Relaxed structures: Fd-3m LaNi2(100) on P63mc ZnO(10-10)

3 cells of LaNi2(100) on 5 of ZnO(10-10), with [011] along [0001]; the film is strained by +4.7% and +1.1% in the plane and −4.5% along its normal. The learned potential PET-MAD placed the film on the substrate, for up to three pairs of terminations. DFT then relaxed up to 6 Å on each side of the interface, with the rest of the substrate held and the rest of the film rigid, and the same atoms of each slab alone.

The interface (21 La, 42 Ni, 80 O and 80 Zn atoms), relaxed in r2SCAN+rVV10:
223
Lattice="0 5.2019 0 -16.1602 0 0 0 0 48" pbc="T T F"
O -14.547 3.217 7.459
O -11.315 3.217 7.459
O -8.083 3.217 7.459
O -4.851 3.217 7.459
O -1.619 3.217 7.459
Zn -14.551 5.027 7.783
Zn -11.319 5.027 7.783
Zn -8.087 5.027 7.783
Zn -4.855 5.027 7.783
Zn -1.623 5.027 7.783
Zn -12.931 2.608 8.261
Zn -9.699 2.608 8.261
Zn -6.467 2.608 8.261
Zn -3.235 2.608 8.261
Zn -0.003 2.608 8.261
O -12.935 0.644 8.388
O -9.703 0.644 8.388
O -6.471 0.644 8.388
O -3.239 0.644 8.388
O -0.007 0.644 8.388
O -12.929 3.235 10.217
O -9.697 3.235 10.217
O -6.465 3.235 10.217
O -3.233 3.235 10.217
O -0.001 3.235 10.217
Zn -12.93 5.194 10.29
Zn -9.698 5.194 10.29
Zn -6.465 5.194 10.29
Zn -3.233 5.194 10.29
Zn -0.002 5.194 10.29
Zn -14.545 2.624 11.135
Zn -11.313 2.624 11.135
Zn -8.081 2.624 11.135
Zn -4.849 2.624 11.135
Zn -1.617 2.624 11.135
O -14.545 0.644 11.167
O -11.313 0.644 11.167
O -8.081 0.644 11.167
O -4.849 0.644 11.167
O -1.617 0.644 11.167
Zn -14.544 0.002 13.021
Zn -11.312 0.002 13.021
Zn -8.08 0.002 13.021
Zn -4.848 0.002 13.021
Zn -1.616 0.002 13.021
O -14.544 3.228 13.021
O -11.312 3.228 13.021
O -8.08 3.228 13.021
O -4.848 3.228 13.021
O -1.616 3.228 13.021
O -12.928 0.627 13.954
O -9.696 0.627 13.954
O -6.464 0.627 13.954
O -3.232 0.627 13.954
O 0 0.627 13.954
Zn -12.928 2.603 13.954
Zn -9.696 2.603 13.954
Zn -6.464 2.603 13.954
Zn -3.232 2.603 13.954
Zn 0 2.603 13.954
Zn -12.928 0.002 15.82
Zn -9.696 0.002 15.82
Zn -6.464 0.002 15.82
Zn -3.232 0.002 15.82
Zn 0 0.002 15.82
O -12.928 3.228 15.82
O -9.696 3.228 15.82
O -6.464 3.228 15.82
O -3.232 3.228 15.82
O 0 3.228 15.82
O -14.544 0.627 16.753
O -11.312 0.627 16.753
O -8.08 0.627 16.753
O -4.848 0.627 16.753
O -1.616 0.627 16.753
Zn -14.544 2.603 16.753
Zn -11.312 2.603 16.753
Zn -8.08 2.603 16.753
Zn -4.848 2.603 16.753
Zn -1.616 2.603 16.753
Zn -14.544 0.002 18.619
Zn -11.312 0.002 18.619
Zn -8.08 0.002 18.619
Zn -4.848 0.002 18.619
Zn -1.616 0.002 18.619
O -14.544 3.228 18.619
O -11.312 3.228 18.619
O -8.08 3.228 18.619
O -4.848 3.228 18.619
O -1.616 3.228 18.619
O -12.928 0.627 19.552
O -9.696 0.627 19.552
O -6.464 0.627 19.552
O -3.232 0.627 19.552
O 0 0.627 19.552
Zn -12.928 2.603 19.552
Zn -9.696 2.603 19.552
Zn -6.464 2.603 19.552
Zn -3.232 2.603 19.552
Zn 0 2.603 19.552
Zn -12.928 0.002 21.418
Zn -9.696 0.002 21.418
Zn -6.464 0.002 21.418
Zn -3.232 0.002 21.418
Zn 0 0.002 21.418
O -12.928 3.228 21.418
O -9.696 3.228 21.418
O -6.464 3.228 21.418
O -3.232 3.228 21.418
O 0 3.228 21.418
O -14.544 0.627 22.351
O -11.312 0.627 22.351
O -8.08 0.627 22.351
O -4.848 0.627 22.351
O -1.616 0.627 22.351
Zn -14.544 2.603 22.351
Zn -11.312 2.603 22.351
Zn -8.08 2.603 22.351
Zn -4.848 2.603 22.351
Zn -1.616 2.603 22.351
Zn -4.845 5.127 24.119
O -14.528 3.185 24.243
O -11.328 3.185 24.243
Zn -8.149 5.149 24.177
Zn -1.546 5.148 24.177
Zn -14.543 5.154 24.178
Zn -11.315 5.154 24.178
O -8.087 3.176 24.259
O -4.847 3.176 24.268
O -1.608 3.176 24.259
O -6.464 0.614 24.982
O -3.228 0.612 24.989
O -12.929 0.626 25.1
O -16.128 0.547 25.162
O -9.729 0.547 25.159
Zn -16.135 2.525 25.194
Zn -9.722 2.524 25.193
Zn -6.476 2.563 25.225
Zn -3.22 2.562 25.226
Zn -12.927 2.603 25.254
Zn -6.382 5.024 26.671
Zn -3.302 5.023 26.681
Zn -12.927 5.13 26.851
Zn -16.095 5.042 26.998
Zn -9.761 5.041 26.995
O -16.108 3.075 27.067
O -9.748 3.075 27.065
O -6.44 3.122 27.157
O -3.257 3.119 27.157
O -12.926 3.182 27.16
O -8.025 0.471 27.709
O -1.664 0.469 27.731
O -4.848 0.395 27.919
O -11.32 0.477 28.044
O -14.538 0.478 28.055
Zn -8.171 2.482 28.155
Zn -1.528 2.492 28.158
Zn -14.574 2.574 28.279
Zn -11.273 2.57 28.285
Zn -4.851 2.468 28.364
La -6.787 5.05 29.469
La -2.925 5.062 29.485
La -12.928 5.074 29.72
La -15.967 0.589 30.573
La -9.901 0.571 30.6
Ni -8.52 2.813 30.551
Ni -1.224 2.812 30.558
Ni -14.182 2.713 30.709
Ni -11.702 2.707 30.713
Ni -6.112 2.659 30.683
Ni -3.632 2.668 30.691
La -4.872 0.231 31.849
Ni -12.954 1.429 32.346
Ni -7.548 1.465 32.315
Ni -2.194 1.466 32.319
Ni -7.55 4.173 32.338
Ni -2.193 4.177 32.341
Ni -12.951 4.182 32.424
La -15.638 3.03 33.05
La -10.268 3.02 33.054
La -4.874 2.849 33.31
Ni -14.406 0.303 33.99
Ni -11.498 0.302 33.989
Ni -8.943 0.289 33.988
Ni -0.799 0.292 33.988
Ni -6.285 0.245 34.158
Ni -3.461 0.245 34.16
La -12.954 2.841 34.884
La -7.567 2.841 34.884
La -2.181 2.841 34.884
Ni -15.643 1.542 35.778
Ni -10.256 1.542 35.778
Ni -4.869 1.542 35.778
Ni -15.648 4.146 35.771
Ni -10.261 4.146 35.771
Ni -4.875 4.146 35.771
La -12.951 0.239 36.692
La -7.564 0.239 36.692
La -2.178 0.239 36.692
Ni -14.354 2.843 37.524
Ni -11.553 2.843 37.525
Ni -8.967 2.843 37.524
Ni -6.166 2.843 37.525
Ni -3.581 2.843 37.524
Ni -0.779 2.843 37.525
La -15.645 0.244 38.348
La -10.258 0.244 38.348
La -4.871 0.244 38.348
Ni -12.95 1.625 39.173
Ni -7.563 1.625 39.173
Ni -2.176 1.625 39.173
Ni -12.952 4.054 39.176
Ni -7.565 4.054 39.176
Ni -2.179 4.054 39.176
Ni -14.32 0.237 40.603
Ni -11.584 0.238 40.603
Ni -8.933 0.237 40.603
Ni -6.198 0.238 40.603
Ni -3.546 0.237 40.603
Ni -0.811 0.238 40.603
La -15.639 2.846 40.555
La -10.252 2.846 40.555
La -4.866 2.846 40.555

The strained slab of Fd-3m LaNi2(100) alone (21 La and 42 Ni atoms), relaxed in r2SCAN+rVV10:
63
Lattice="0 5.2019 0 -16.1602 0 0 0 0 25.6" pbc="T T F"
La -7.564 1.305 7.143
La -12.887 4.511 7.242
La -2.268 4.49 7.219
Ni -14.282 2.71 8.375
Ni -11.596 2.686 8.385
Ni -3.545 2.681 8.381
Ni -0.872 2.713 8.37
Ni -8.895 3.025 8.36
Ni -6.241 3.027 8.359
La -15.665 0.253 9.04
La -10.207 0.263 9.092
La -4.928 0.26 9.094
Ni -12.956 1.373 9.948
Ni -2.188 1.372 9.95
Ni -7.569 1.595 10.012
Ni -12.947 4.118 10.024
Ni -2.199 4.117 10.022
Ni -7.569 4.326 9.962
La -15.651 2.866 10.935
La -10.265 2.86 10.953
La -4.877 2.859 10.954
Ni -14.313 0.229 11.739
Ni -11.604 0.226 11.744
Ni -3.536 0.224 11.747
Ni -0.829 0.229 11.741
Ni -8.915 0.261 11.754
Ni -6.224 0.262 11.755
La -12.958 2.825 12.595
La -7.571 2.825 12.595
La -2.184 2.825 12.595
Ni -15.646 1.526 13.49
Ni -10.26 1.526 13.49
Ni -4.873 1.526 13.49
Ni -15.652 4.13 13.483
Ni -10.265 4.13 13.483
Ni -4.878 4.13 13.483
La -12.954 0.223 14.404
La -7.568 0.223 14.404
La -2.181 0.223 14.404
Ni -14.358 2.827 15.236
Ni -11.556 2.827 15.237
Ni -8.971 2.827 15.236
Ni -6.17 2.827 15.237
Ni -3.584 2.827 15.236
Ni -0.783 2.827 15.237
La -15.648 0.228 16.059
La -10.262 0.228 16.059
La -4.875 0.228 16.059
Ni -12.954 1.609 16.884
Ni -7.567 1.609 16.884
Ni -2.18 1.609 16.884
Ni -12.956 4.037 16.888
Ni -7.569 4.037 16.888
Ni -2.182 4.037 16.888
Ni -14.323 0.221 18.315
Ni -11.588 0.222 18.314
Ni -8.937 0.221 18.315
Ni -6.201 0.222 18.314
Ni -3.55 0.221 18.315
Ni -0.815 0.222 18.314
La -15.643 2.83 18.266
La -10.256 2.83 18.266
La -4.869 2.83 18.266

The interface (21 La, 42 Ni, 80 O and 80 Zn atoms), relaxed in r2SCAN+rVV10:
223
Lattice="0 5.2019 0 -16.1602 0 0 0 0 48" pbc="T T F"
O -14.547 3.217 6.526
O -11.315 3.217 6.526
O -8.083 3.217 6.526
O -4.851 3.217 6.526
O -1.619 3.217 6.526
Zn -14.551 5.027 6.849
Zn -11.319 5.027 6.849
Zn -8.087 5.027 6.849
Zn -4.855 5.027 6.849
Zn -1.623 5.027 6.849
Zn -12.931 2.608 7.328
Zn -9.699 2.608 7.328
Zn -6.467 2.608 7.328
Zn -3.235 2.608 7.328
Zn -0.003 2.608 7.328
O -12.935 0.644 7.454
O -9.703 0.644 7.454
O -6.471 0.644 7.454
O -3.239 0.644 7.454
O -0.007 0.644 7.454
O -12.929 3.235 9.284
O -9.697 3.235 9.284
O -6.465 3.235 9.284
O -3.233 3.235 9.284
O -0.001 3.235 9.284
Zn -12.93 5.194 9.357
Zn -9.698 5.194 9.357
Zn -6.465 5.194 9.357
Zn -3.233 5.194 9.357
Zn -0.002 5.194 9.357
O -14.545 0.644 10.233
O -11.313 0.644 10.233
O -8.081 0.644 10.233
O -4.849 0.644 10.233
O -1.617 0.644 10.233
Zn -14.545 2.624 10.201
Zn -11.313 2.624 10.201
Zn -8.081 2.624 10.201
Zn -4.849 2.624 10.201
Zn -1.617 2.624 10.201
Zn -14.544 0.002 12.087
Zn -11.312 0.002 12.087
Zn -8.08 0.002 12.087
Zn -4.848 0.002 12.087
Zn -1.616 0.002 12.087
O -14.544 3.228 12.087
O -11.312 3.228 12.087
O -8.08 3.228 12.087
O -4.848 3.228 12.087
O -1.616 3.228 12.087
O -12.928 0.627 13.02
O -9.696 0.627 13.02
O -6.464 0.627 13.02
O -3.232 0.627 13.02
O 0 0.627 13.02
Zn -12.928 2.603 13.02
Zn -9.696 2.603 13.02
Zn -6.464 2.603 13.02
Zn -3.232 2.603 13.02
Zn 0 2.603 13.02
Zn -12.928 0.002 14.886
Zn -9.696 0.002 14.886
Zn -6.464 0.002 14.886
Zn -3.232 0.002 14.886
Zn 0 0.002 14.886
O -12.928 3.228 14.886
O -9.696 3.228 14.886
O -6.464 3.228 14.886
O -3.232 3.228 14.886
O 0 3.228 14.886
O -14.544 0.627 15.819
O -11.312 0.627 15.819
O -8.08 0.627 15.819
O -4.848 0.627 15.819
O -1.616 0.627 15.819
Zn -14.544 2.603 15.819
Zn -11.312 2.603 15.819
Zn -8.08 2.603 15.819
Zn -4.848 2.603 15.819
Zn -1.616 2.603 15.819
Zn -14.544 0.002 17.685
Zn -11.312 0.002 17.685
Zn -8.08 0.002 17.685
Zn -4.848 0.002 17.685
Zn -1.616 0.002 17.685
O -14.544 3.228 17.685
O -11.312 3.228 17.685
O -8.08 3.228 17.685
O -4.848 3.228 17.685
O -1.616 3.228 17.685
O -12.928 0.627 18.618
O -9.696 0.627 18.618
O -6.464 0.627 18.618
O -3.232 0.627 18.618
O 0 0.627 18.618
Zn -12.928 2.603 18.618
Zn -9.696 2.603 18.618
Zn -6.464 2.603 18.618
Zn -3.232 2.603 18.618
Zn 0 2.603 18.618
Zn -12.928 0.002 20.484
Zn -9.696 0.002 20.484
Zn -6.464 0.002 20.484
Zn -3.232 0.002 20.484
Zn 0 0.002 20.484
O -12.928 3.228 20.484
O -9.696 3.228 20.484
O -6.464 3.228 20.484
O -3.232 3.228 20.484
O 0 3.228 20.484
O -14.544 0.627 21.417
O -11.312 0.627 21.417
O -8.08 0.627 21.417
O -4.848 0.627 21.417
O -1.616 0.627 21.417
Zn -14.544 2.603 21.417
Zn -11.312 2.603 21.417
Zn -8.08 2.603 21.417
Zn -4.848 2.603 21.417
Zn -1.616 2.603 21.417
Zn -11.319 5.152 23.215
Zn -4.917 5.174 23.25
Zn -1.548 5.172 23.248
O -14.542 3.189 23.332
O -11.328 3.198 23.284
O -8.05 3.199 23.31
O -4.902 3.206 23.291
O -1.561 3.204 23.287
Zn -14.573 5.17 23.276
Zn -8.04 5.176 23.271
O -3.232 0.64 24.002
O -12.91 0.609 24.145
O -9.713 0.617 24.114
Zn -3.23 2.597 24.134
Zn -9.697 2.586 24.197
O -16.152 0.58 24.264
O -6.471 0.588 24.274
Zn -16.158 2.562 24.322
Zn -12.917 2.579 24.288
Zn -6.46 2.57 24.334
Zn -3.235 5.162 25.761
Zn -12.829 5.086 25.896
Zn -9.778 5.128 25.877
O -3.241 3.224 25.97
O -9.736 3.189 26.051
Zn -0.037 5.133 26.15
O -12.811 3.148 26.181
O -6.444 3.145 26.247
O -0.043 3.137 26.222
Zn -6.443 5.142 26.16
O -14.47 0.538 26.872
O -8.161 0.564 26.891
O -4.764 0.572 26.93
O -1.711 0.568 26.932
O -11.325 0.475 27.202
Zn -14.55 2.61 27.198
Zn -8.127 2.607 27.156
Zn -4.742 2.603 27.192
Zn -1.736 2.603 27.198
Zn -11.195 2.62 27.381
La -3.243 0.166 28.657
La -13.341 0.164 28.774
La -9.375 0.173 28.782
Ni -3.26 2.787 29.292
Ni -9.292 2.791 29.365
Ni -13.864 2.792 29.518
La -0.568 2.776 30.945
La -6.054 2.776 30.965
Ni -8.68 1.466 31.234
Ni -3.335 1.457 31.218
Ni -8.675 4.097 31.245
Ni -3.336 4.103 31.229
Ni -14.116 1.392 31.338
Ni -14.123 4.181 31.344
La -11.425 2.781 31.491
Ni -7.185 0.183 32.643
Ni -4.814 0.182 32.632
Ni -15.693 0.185 32.675
Ni -12.556 0.182 32.716
Ni -10.114 0.182 32.715
Ni -1.881 0.182 32.651
La -8.569 2.78 33.539
La -3.329 2.78 33.483
La -14.229 2.782 33.567
Ni -5.99 1.514 34.337
Ni -5.99 4.048 34.335
Ni -11.383 1.528 34.372
Ni -0.675 1.519 34.352
Ni -11.383 4.033 34.371
Ni -0.675 4.044 34.351
La -14.098 0.179 35.288
La -8.711 0.179 35.288
La -3.325 0.179 35.288
Ni -15.499 2.782 36.135
Ni -12.697 2.782 36.13
Ni -10.113 2.782 36.135
Ni -7.31 2.782 36.13
Ni -4.726 2.782 36.135
Ni -1.923 2.782 36.13
La -11.405 0.177 36.963
La -6.019 0.177 36.963
La -0.632 0.177 36.963
Ni -14.094 1.583 37.767
Ni -8.707 1.583 37.767
Ni -3.32 1.583 37.767
Ni -14.094 3.978 37.769
Ni -8.707 3.978 37.769
Ni -3.321 3.978 37.769
Ni -15.348 0.178 39.26
Ni -12.848 0.181 39.275
Ni -9.961 0.178 39.26
Ni -7.461 0.181 39.275
Ni -4.574 0.178 39.26
Ni -2.074 0.181 39.275
La -11.414 2.763 39.398
La -6.027 2.763 39.398
La -0.64 2.763 39.398
Ni -11.393 0.056 41.114
Ni -6.006 0.056 41.114
Ni -0.619 0.056 41.114
La -14.133 0.066 41.553
La -8.746 0.066 41.553
La -3.359 0.066 41.553

The strained slab of Fd-3m LaNi2(100) alone (21 La and 42 Ni atoms), relaxed in r2SCAN+rVV10:
63
Lattice="0 5.2019 0 -16.1602 0 0 0 0 25.92" pbc="T T F"
La -14.259 0.175 6.563
La -8.871 0.175 6.566
La -3.486 0.175 6.565
Ni -14.317 2.753 7.08
Ni -8.927 2.754 7.083
Ni -3.542 2.754 7.082
La -0.659 2.763 8.848
Ni -14.09 1.385 8.947
Ni -8.704 1.385 8.949
Ni -3.317 1.385 8.948
La -11.434 2.763 8.852
La -6.046 2.764 8.853
Ni -14.091 4.128 8.941
Ni -8.705 4.129 8.943
Ni -3.317 4.129 8.942
Ni -15.586 0.155 10.396
Ni -12.588 0.155 10.392
Ni -10.202 0.155 10.397
Ni -7.2 0.155 10.392
Ni -4.813 0.155 10.397
Ni -1.812 0.155 10.391
La -14.102 2.759 11.264
La -8.714 2.759 11.265
La -3.324 2.759 11.264
Ni -11.402 1.509 12.062
Ni -6.014 1.509 12.062
Ni -0.627 1.509 12.062
Ni -11.402 4.005 12.062
Ni -6.014 4.005 12.062
Ni -0.628 4.006 12.062
La -14.094 0.157 13.002
La -8.707 0.157 13.002
La -3.321 0.157 13.002
Ni -15.495 2.759 13.849
Ni -12.693 2.759 13.845
Ni -10.109 2.759 13.849
Ni -7.306 2.759 13.845
Ni -4.722 2.759 13.849
Ni -1.919 2.759 13.845
La -11.402 0.154 14.678
La -6.015 0.154 14.678
La -0.628 0.154 14.678
Ni -14.09 1.56 15.482
Ni -8.703 1.56 15.482
Ni -3.317 1.56 15.482
Ni -14.09 3.955 15.483
Ni -8.704 3.955 15.483
Ni -3.317 3.955 15.483
Ni -15.344 0.155 16.974
Ni -12.844 0.158 16.989
Ni -9.957 0.155 16.974
Ni -7.457 0.158 16.989
Ni -4.571 0.155 16.974
Ni -2.07 0.158 16.989
La -11.41 2.74 17.113
La -6.023 2.74 17.113
La -0.636 2.74 17.113
Ni -11.389 0.033 18.829
Ni -6.002 0.033 18.829
Ni -0.615 0.033 18.829
La -14.129 0.043 19.268
La -8.742 0.043 19.268
La -3.355 0.043 19.268

The interface (21 La, 42 Ni, 80 O and 80 Zn atoms), relaxed in r2SCAN+rVV10:
223
Lattice="0 5.2019 0 -16.1602 0 0 0 0 48" pbc="T T F"
O -14.547 3.217 7.119
O -11.315 3.217 7.119
O -8.083 3.217 7.119
O -4.851 3.217 7.119
O -1.619 3.217 7.119
Zn -14.551 5.027 7.443
Zn -11.319 5.027 7.443
Zn -8.087 5.027 7.443
Zn -4.855 5.027 7.443
Zn -1.623 5.027 7.443
Zn -12.931 2.608 7.921
Zn -9.699 2.608 7.921
Zn -6.467 2.608 7.921
Zn -3.235 2.608 7.921
Zn -0.003 2.608 7.921
O -12.935 0.644 8.047
O -9.703 0.644 8.047
O -6.471 0.644 8.047
O -3.239 0.644 8.047
O -0.007 0.644 8.047
O -12.929 3.235 9.877
O -9.697 3.235 9.877
O -6.465 3.235 9.877
O -3.233 3.235 9.877
O -0.001 3.235 9.877
Zn -12.93 5.194 9.95
Zn -9.698 5.194 9.95
Zn -6.465 5.194 9.95
Zn -3.233 5.194 9.95
Zn -0.002 5.194 9.95
O -14.545 0.644 10.826
O -11.313 0.644 10.826
O -8.081 0.644 10.826
O -4.849 0.644 10.826
O -1.617 0.644 10.826
Zn -14.545 2.624 10.794
Zn -11.313 2.624 10.794
Zn -8.081 2.624 10.794
Zn -4.849 2.624 10.794
Zn -1.617 2.624 10.794
Zn -14.544 0.002 12.68
Zn -11.312 0.002 12.68
Zn -8.08 0.002 12.68
Zn -4.848 0.002 12.68
Zn -1.616 0.002 12.68
O -14.544 3.228 12.68
O -11.312 3.228 12.68
O -8.08 3.228 12.68
O -4.848 3.228 12.68
O -1.616 3.228 12.68
O -12.928 0.627 13.613
O -9.696 0.627 13.613
O -6.464 0.627 13.613
O -3.232 0.627 13.613
O 0 0.627 13.613
Zn -12.928 2.603 13.613
Zn -9.696 2.603 13.613
Zn -6.464 2.603 13.613
Zn -3.232 2.603 13.613
Zn 0 2.603 13.613
Zn -12.928 0.002 15.479
Zn -9.696 0.002 15.479
Zn -6.464 0.002 15.479
Zn -3.232 0.002 15.479
Zn 0 0.002 15.479
O -12.928 3.228 15.479
O -9.696 3.228 15.479
O -6.464 3.228 15.479
O -3.232 3.228 15.479
O 0 3.228 15.479
O -14.544 0.627 16.412
O -11.312 0.627 16.412
O -8.08 0.627 16.412
O -4.848 0.627 16.412
O -1.616 0.627 16.412
Zn -14.544 2.603 16.412
Zn -11.312 2.603 16.412
Zn -8.08 2.603 16.412
Zn -4.848 2.603 16.412
Zn -1.616 2.603 16.412
Zn -14.544 0.002 18.278
Zn -11.312 0.002 18.278
Zn -8.08 0.002 18.278
Zn -4.848 0.002 18.278
Zn -1.616 0.002 18.278
O -14.544 3.228 18.278
O -11.312 3.228 18.278
O -8.08 3.228 18.278
O -4.848 3.228 18.278
O -1.616 3.228 18.278
O -12.928 0.627 19.211
O -9.696 0.627 19.211
O -6.464 0.627 19.211
O -3.232 0.627 19.211
O 0 0.627 19.211
Zn -12.928 2.603 19.211
Zn -9.696 2.603 19.211
Zn -6.464 2.603 19.211
Zn -3.232 2.603 19.211
Zn 0 2.603 19.211
Zn -12.928 0.002 21.077
Zn -9.696 0.002 21.077
Zn -6.464 0.002 21.077
Zn -3.232 0.002 21.077
Zn 0 0.002 21.077
O -12.928 3.228 21.077
O -9.696 3.228 21.077
O -6.464 3.228 21.077
O -3.232 3.228 21.077
O 0 3.228 21.077
O -14.544 0.627 22.01
O -11.312 0.627 22.01
O -8.08 0.627 22.01
O -4.848 0.627 22.01
O -1.616 0.627 22.01
Zn -14.544 2.603 22.01
Zn -11.312 2.603 22.01
Zn -8.08 2.603 22.01
Zn -4.848 2.603 22.01
Zn -1.616 2.603 22.01
Zn -1.654 5.178 23.837
O -14.508 3.216 23.885
O -11.351 3.211 23.891
O -8.05 3.212 23.882
O -4.858 3.217 23.883
O -1.632 3.215 23.868
Zn -14.47 5.189 23.862
Zn -11.376 5.186 23.862
Zn -8.028 5.183 23.85
Zn -4.862 5.195 23.889
O -16.154 0.633 24.651
O -9.697 0.628 24.665
O -3.231 0.607 24.813
Zn -16.154 2.594 24.755
Zn -9.698 2.593 24.753
Zn -3.242 2.58 24.804
O -12.921 0.597 24.912
O -6.467 0.602 24.865
Zn -12.938 2.581 24.905
Zn -6.449 2.582 24.855
Zn -9.7 5.148 26.437
Zn 0.001 5.159 26.422
O -9.681 3.195 26.624
O -0.037 3.208 26.612
O -6.437 3.198 26.729
O -3.212 3.207 26.658
Zn -3.149 5.186 26.671
O -12.965 3.19 26.791
Zn -12.932 5.189 26.842
Zn -6.511 5.186 26.752
O -14.652 0.605 27.56
O -11.2 0.582 27.597
O -8.202 0.575 27.605
O -4.812 0.609 27.566
O -1.502 0.574 27.593
Zn -11.29 2.598 27.662
Zn -8.058 2.583 27.656
Zn -1.638 2.595 27.677
Zn -14.661 2.645 27.764
Zn -4.78 2.698 27.777
La -16.068 0.269 29.391
La -9.738 0.295 29.428
La -4.563 0.271 29.787
Ni -3.14 2.901 29.794
Ni -5.987 2.92 29.909
Ni -0.556 2.898 29.869
Ni -13.862 2.936 30.029
Ni -8.483 2.927 30.019
Ni -11.341 2.938 30.06
Ni -1.896 1.572 31.427
Ni -1.897 4.235 31.428
Ni -12.607 1.507 31.499
Ni -7.195 1.525 31.464
Ni -7.194 4.314 31.462
Ni -12.611 4.35 31.496
La -15.259 2.895 32.132
La -9.938 2.904 32.177
La -4.527 2.896 32.191
Ni -11.213 0.316 33.147
Ni -8.58 0.312 33.132
Ni -5.827 0.313 33.124
Ni -3.205 0.307 33.114
Ni -0.509 0.307 33.109
Ni -14 0.315 33.153
La -12.612 2.918 33.926
La -7.231 2.915 33.933
La -1.804 2.911 33.934
Ni -15.301 1.615 34.859
Ni -9.915 1.615 34.859
Ni -4.528 1.615 34.859
Ni -15.307 4.218 34.852
Ni -9.92 4.218 34.852
Ni -4.533 4.218 34.852
La -12.612 0.31 35.747
La -7.225 0.31 35.747
La -1.838 0.31 35.747
Ni -13.977 2.917 36.587
Ni -11.251 2.916 36.589
Ni -8.59 2.917 36.587
Ni -5.865 2.916 36.589
Ni -3.204 2.917 36.587
Ni -0.478 2.916 36.589
La -15.304 0.317 37.422
La -9.918 0.317 37.422
La -4.531 0.317 37.422
Ni -12.614 1.685 38.329
Ni -7.227 1.685 38.329
Ni -1.841 1.685 38.329
Ni -12.614 4.147 38.333
Ni -7.228 4.147 38.333
Ni -1.841 4.147 38.333
La -15.308 2.914 39.222
La -9.921 2.914 39.222
La -4.534 2.914 39.222
Ni -13.901 0.317 39.918
Ni -11.33 0.317 39.915
Ni -8.514 0.317 39.918
Ni -5.944 0.317 39.915
Ni -3.128 0.317 39.918
Ni -0.557 0.317 39.915
La -12.611 2.919 40.939
La -7.224 2.919 40.939
La -1.838 2.919 40.939

The strained slab of Fd-3m LaNi2(100) alone (21 La and 42 Ni atoms), relaxed in r2SCAN+rVV10:
63
Lattice="0 5.2019 0 -16.1602 0 0 0 0 24" pbc="T T F"
La -15.31 0.31 6.52
La -9.923 0.31 6.52
La -4.536 0.31 6.52
Ni -13.957 2.907 6.509
Ni -11.271 2.907 6.509
Ni -8.57 2.907 6.509
Ni -5.884 2.907 6.509
Ni -3.183 2.907 6.509
Ni -0.497 2.907 6.509
Ni -12.613 1.513 7.939
Ni -7.226 1.513 7.939
Ni -1.84 1.513 7.939
Ni -12.614 4.301 7.94
Ni -7.227 4.301 7.94
Ni -1.84 4.301 7.94
La -15.306 2.91 8.763
La -9.919 2.91 8.763
La -4.532 2.91 8.763
Ni -13.993 0.308 9.614
Ni -11.234 0.308 9.614
Ni -8.606 0.308 9.614
Ni -5.847 0.308 9.614
Ni -3.22 0.308 9.614
Ni -0.46 0.308 9.614
La -12.612 2.905 10.443
La -7.225 2.905 10.443
La -1.839 2.905 10.443
Ni -15.304 1.608 11.376
Ni -9.917 1.608 11.376
Ni -4.53 1.608 11.376
Ni -15.309 4.212 11.369
Ni -9.922 4.212 11.369
Ni -4.535 4.212 11.369
La -12.614 0.303 12.263
La -7.228 0.303 12.263
La -1.841 0.303 12.263
Ni -13.979 2.91 13.103
Ni -11.254 2.909 13.106
Ni -8.593 2.91 13.103
Ni -5.867 2.909 13.106
Ni -3.206 2.91 13.103
Ni -0.48 2.909 13.106
La -15.307 0.31 13.939
La -9.92 0.31 13.939
La -4.533 0.31 13.939
Ni -12.616 1.679 14.845
Ni -7.23 1.679 14.845
Ni -1.843 1.679 14.845
Ni -12.617 4.14 14.849
Ni -7.23 4.14 14.849
Ni -1.843 4.14 14.849
La -15.31 2.907 15.739
La -9.924 2.907 15.739
La -4.537 2.907 15.739
Ni -13.903 0.31 16.434
Ni -11.333 0.31 16.431
Ni -8.517 0.31 16.434
Ni -5.946 0.31 16.431
Ni -3.13 0.31 16.434
Ni -0.559 0.31 16.431
La -12.614 2.912 17.456
La -7.227 2.912 17.456
La -1.84 2.912 17.456
